Relaxed crystal structures

Hf3NiPt2 (Cmcm), relaxed in r2SCAN:
{"group": "Cmcm", "cell": {"a": 3.344, "b": 10.157, "c": 12.605}, "sites": [["Ni", "4c", 0, 0.089, 0.25], ["Pt", "8f", 0, 0.9101, 0.0854], ["Hf", "4c", 0, 0.3562, 0.25], ["Hf", "8f", 0, 0.6403, 0.09]]}

Sc3NiPt2 (P-3m1), relaxed in r2SCAN:
{"group": "P-3m1", "cell": {"a": 4.582, "c": 5.638}, "sites": [["Ni", "1a", 0, 0, 0], ["Pt", "2d", "1/3", "2/3", 0.3222], ["Sc", "1b", 0, 0, 0.5], ["Sc", "2d", "1/3", "2/3", 0.8372]]}

NiPt2Si3 (Pnma), relaxed in r2SCAN:
{"group": "Pnma", "cell": {"a": 5.447, "b": 10.529, "c": 5.852}, "sites": [["Ni", "4c", 0.0103, 0.25, 0.1938], ["Pt", "8d", 0.9926, 0.5861, 0.1912], ["Si", "4c", 0.1825, 0.25, 0.557], ["Si", "8d", 0.1752, 0.5925, 0.5938]]}

NiPt2Be3 (P-3m1), relaxed in r2SCAN:
{"group": "P-3m1", "cell": {"a": 3.893, "c": 4.815}, "sites": [["Ni", "1a", 0, 0, 0], ["Pt", "2d", "1/3", "2/3", 0.3224], ["Be", "1b", 0, 0, 0.5], ["Be", "2d", "1/3", "2/3", 0.8416]]}

TaNiPt2 (I4/mmm), relaxed in r2SCAN:
{"group": "I4/mmm", "cell": {"a": 3.854, "c": 7.798}, "sites": [["Ta", "2a", 0, 0, 0], ["Ni", "2b", 0, 0, 0.5], ["Pt", "4d", 0, 0.5, 0.25]]}

Hf3NiPt2 (Cmcm), relaxed in r2SCAN:
{"group": "Cmcm", "cell": {"a": 9.954, "b": 10.155, "c": 4.228}, "sites": [["Ni", "4c", 0, 0.0809, 0.25], ["Pt", "8g", 0.3347, 0.0941, 0.25], ["Hf", "4c", 0, 0.3486, 0.25], ["Hf", "8g", 0.3398, 0.3642, 0.25]]}

Zr3NiPt2 (Cmcm), relaxed in r2SCAN:
{"group": "Cmcm", "cell": {"a": 10.119, "b": 10.264, "c": 4.234}, "sites": [["Ni", "4c", 0, 0.0804, 0.25], ["Pt", "8g", 0.3338, 0.0935, 0.25], ["Zr", "4c", 0, 0.3517, 0.25], ["Zr", "8g", 0.3395, 0.3638, 0.25]]}

Hf3NiPt2 (Cmcm), relaxed in r2SCAN:
{"group": "Cmcm", "cell": {"a": 3.333, "b": 30.325, "c": 4.237}, "sites": [["Ni", "4c", 0, 0.0262, 0.25], ["Pt", "4c", 0, 0.3671, 0.25], ["Pt", "4c", 0, 0.6959, 0.25], ["Hf", "4c", 0, 0.1142, 0.25], ["Hf", "4c", 0, 0.4572, 0.25], ["Hf", "4c", 0, 0.7868, 0.25]]}

Th3NiPt2 (Cmcm), relaxed in r2SCAN:
{"group": "Cmcm", "cell": {"a": 11.597, "b": 11.193, "c": 4.395}, "sites": [["Ni", "4c", 0, 0.0849, 0.25], ["Pt", "8g", 0.3315, 0.0962, 0.25], ["Th", "4c", 0, 0.3621, 0.25], ["Th", "8g", 0.3401, 0.3671, 0.25]]}

Hf3NiPt2 (Pnma), relaxed in r2SCAN:
{"group": "Pnma", "cell": {"a": 6.232, "b": 4.29, "c": 16}, "sites": [["Ni", "4c", 0.0366, 0.25, 0.5475], ["Pt", "4c", 0.0555, 0.25, 0.2217], ["Pt", "4c", 0.0407, 0.25, 0.8888], ["Hf", "4c", 0.1914, 0.25, 0.0476], ["Hf", "4c", 0.18, 0.25, 0.3868], ["Hf", "4c", 0.1604, 0.25, 0.7094]]}

Hf3NiPt2 (C2/c), relaxed in r2SCAN:
{"group": "C2/c", "cell": {"a": 9.068, "b": 10.155, "c": 5.387, "beta": 120.45}, "sites": [["Ni", "4e", 0, 0.8409, 0.25], ["Pt", "8f", 0.3394, 0.8384, 0.9187], ["Hf", "4e", 0, 0.104, 0.25], ["Hf", "8f", 0.3267, 0.1098, 0.9191]]}
